Relaxed structures: ZrSe2I2

Sheets with different numbers of (001) layers were taken from layered ZrSe2I2, stacked as in the bulk. Indices refer to the conventional cell of the ordered crystal (C2/m). Each sheet stands free in vacuum, and its atoms and in-plane lattice relaxed.

ZrSe2I2 (C2/m), relaxed in HSE06+D3 (VASP):
{"group": "C2/m", "cell": {"a": 7.294, "b": 12.755, "c": 7.676, "beta": 110.38}, "sites": [["I", "8j", 0.2345, 0.2058, 0.7625], ["Se", "4i", 0.1215, 0, 0.2968], ["Se", "4i", 0.1936, 0.5, 0.8943], ["Zr", "4g", 0, 0.136, 0]]}

ZrSe2I2 (C2/m), relaxed in rVV10 (our DFT code):
{"group": "C2/m", "cell": {"a": 7.326, "b": 12.912, "c": 7.451, "beta": 111.02}, "sites": [["I", "8j", 0.2386, 0.2032, 0.7516], ["Se", "4i", 0.1256, 0, 0.3151], ["Se", "4i", 0.1856, 0.5, 0.8869], ["Zr", "4g", 0, 0.1354, 0]]}

A sheet of ZrSe2I2 (C2/m), 1 layer, relaxed in HSE06+D3 (VASP):
10
Lattice="7.3175 0 0 -3.6587 6.3746 0 0 0 17.3824" pbc="T T F"
Se 0.108 0 6.557
I 4.982 2.633 6.964
I 1.323 3.742 6.964
Se 1.953 0 7.952
Zr 0 1.738 8.691
Zr 3.659 4.637 8.691
Se 5.365 0 9.43
I 2.336 2.633 10.418
I -1.323 3.742 10.418
Se 7.21 0 10.826

A sheet of ZrSe2I2 (C2/m), 1 layer, relaxed in rVV10 (our DFT code):
10
Lattice="7.3427 0 0 -3.6714 6.4326 0 0 0 17.3824" pbc="T T F"
Se 0.1 0 6.511
I 4.948 2.624 6.935
I 1.277 3.808 6.935
Se 2.002 0 7.936
Zr 0 1.751 8.691
Zr 3.671 4.682 8.691
Se 5.34 0 9.446
I 2.394 2.624 10.447
I -1.277 3.808 10.447
Se 7.243 0 10.871

A sheet of ZrSe2I2 (C2/m), 1 layer, relaxed in r2SCAN+D3(BJ) (our DFT code):
10
Lattice="7.3286 0 0 -3.6643 6.3803 0 0 0 17.3824" pbc="T T F"
Se 0.107 0 6.547
I 4.962 2.619 6.955
I 1.297 3.762 6.955
Se 1.966 0 7.944
Zr 0 1.743 8.691
Zr 3.664 4.638 8.691
Se 5.363 0 9.439
I 2.367 2.619 10.428
I -1.297 3.762 10.428
Se 7.222 0 10.835

A sheet of ZrSe2I2 (C2/m), 2 layers, relaxed in HSE06+D3 (VASP):
20
Lattice="7.3055 0 0 -3.6527 6.3761 0 0 0 24.3384" pbc="T T F"
Se 0.092 0 6.437
I 4.962 2.631 6.844
I 1.309 3.745 6.844
Se 1.942 0 7.827
Zr -0.01 1.737 8.569
Zr 3.643 4.64 8.569
Se 5.342 0 9.321
I 2.332 2.629 10.281
I -1.32 3.747 10.281
Se 7.193 0 10.707
Se 2.782 0 13.631
I 0.337 2.629 14.058
I 3.99 3.747 14.058
Se 4.633 0 15.017
Zr 2.68 1.737 15.769
Zr -0.973 4.64 15.769
Se 0.728 0 16.512
I 5.014 2.631 17.494
I 1.361 3.745 17.494
Se 2.578 0 17.902

A sheet of ZrSe2I2 (C2/m), 2 layers, relaxed in rVV10 (our DFT code):
20
Lattice="7.3344 0 0 -3.6672 6.4417 0 0 0 24.3384" pbc="T T F"
Se 0.072 0 6.507
I 4.924 2.625 6.93
I 1.257 3.816 6.93
Se 1.985 0 7.921
Zr -0.016 1.749 8.685
Zr 3.652 4.692 8.685
Se 5.316 0 9.464
I 2.399 2.619 10.414
I -1.269 3.823 10.414
Se 7.23 0 10.879
Se 2.785 0 13.459
I 0.282 2.619 13.924
I 3.949 3.823 13.924
Se 4.699 0 14.874
Zr 2.696 1.749 15.654
Zr -0.971 4.692 15.654
Se 0.696 0 16.417
I 5.09 2.625 17.408
I 1.423 3.816 17.408
Se 2.608 0 17.831

A sheet of ZrSe2I2 (C2/m), 2 layers, relaxed in r2SCAN+D3(BJ) (our DFT code):
20
Lattice="7.3137 0 0 -3.6568 6.3839 0 0 0 24.3384" pbc="T T F"
Se 0.086 0 6.511
I 4.935 2.615 6.918
I 1.278 3.768 6.918
Se 1.953 0 7.899
Zr -0.012 1.741 8.653
Zr 3.645 4.643 8.653
Se 5.337 0 9.422
I 2.366 2.614 10.368
I -1.291 3.77 10.368
Se 7.206 0 10.806
Se 2.78 0 13.532
I 0.307 2.614 13.971
I 3.964 3.77 13.971
Se 4.649 0 14.917
Zr 2.685 1.741 15.686
Zr -0.972 4.643 15.686
Se 0.72 0 16.439
I 5.052 2.615 17.421
I 1.395 3.768 17.421
Se 2.587 0 17.828

A sheet of ZrSe2I2 (C2/m), 3 layers, relaxed in HSE06+D3 (VASP):
30
Lattice="7.3018 0 0 -3.6509 6.3749 0 0 0 31.2945" pbc="T T F"
Se 0.086 0 6.305
I 4.953 2.631 6.711
I 1.302 3.744 6.711
Se 1.935 0 7.695
Zr -0.017 1.736 8.437
Zr 3.634 4.639 8.437
Se 5.332 0 9.189
I 2.324 2.629 10.15
I -1.326 3.746 10.15
Se 7.182 0 10.574
Se 2.764 0 13.512
I 0.325 2.626 13.937
I 3.976 3.749 13.937
Se 4.621 0 14.89
Zr 2.669 1.735 15.647
Zr -0.982 4.64 15.647
Se 0.716 0 16.404
I 5.012 2.626 17.358
I 1.361 3.749 17.358
Se 2.573 0 17.782
Se 5.456 0 20.72
I 3.013 2.629 21.145
I -0.638 3.746 21.145
Se 0.006 0 22.105
Zr 5.354 1.736 22.857
Zr 1.703 4.639 22.857
Se 3.402 0 23.6
I 0.384 2.631 24.583
I 4.035 3.744 24.583
Se 5.251 0 24.989

A sheet of ZrSe2I2 (C2/m), 4 layers, relaxed in HSE06+D3 (VASP):
40
Lattice="7.3003 0 0 -3.6501 6.3759 0 0 0 38.2505" pbc="T T F"
Se 0.08 0 6.183
I 4.945 2.631 6.59
I 1.295 3.745 6.59
Se 1.93 0 7.573
Zr -0.023 1.736 8.316
Zr 3.628 4.64 8.316
Se 5.324 0 9.068
I 2.319 2.629 10.028
I -1.331 3.747 10.028
Se 7.176 0 10.453
Se 2.752 0 13.398
I 0.313 2.626 13.823
I 3.964 3.75 13.823
Se 4.61 0 14.775
Zr 2.657 1.735 15.533
Zr -0.993 4.641 15.533
Se 0.705 0 16.291
I 5.002 2.626 17.242
I 1.352 3.75 17.242
Se 2.562 0 17.668
Se 5.442 0 20.582
I 3.002 2.626 21.008
I -0.648 3.75 21.008
Se 7.299 0 21.96
Zr 5.347 1.735 22.718
Zr 1.697 4.641 22.718
Se 3.394 0 23.476
I 0.39 2.626 24.428
I 4.04 3.75 24.428
Se 5.252 0 24.853
Se 0.828 0 27.798
I 5.685 2.629 28.223
I 2.035 3.747 28.223
Se 2.68 0 29.182
Zr 0.726 1.736 29.935
Zr 4.376 4.64 29.935
Se 6.074 0 30.678
I 3.059 2.631 31.661
I -0.591 3.745 31.661
Se 0.624 0 32.067
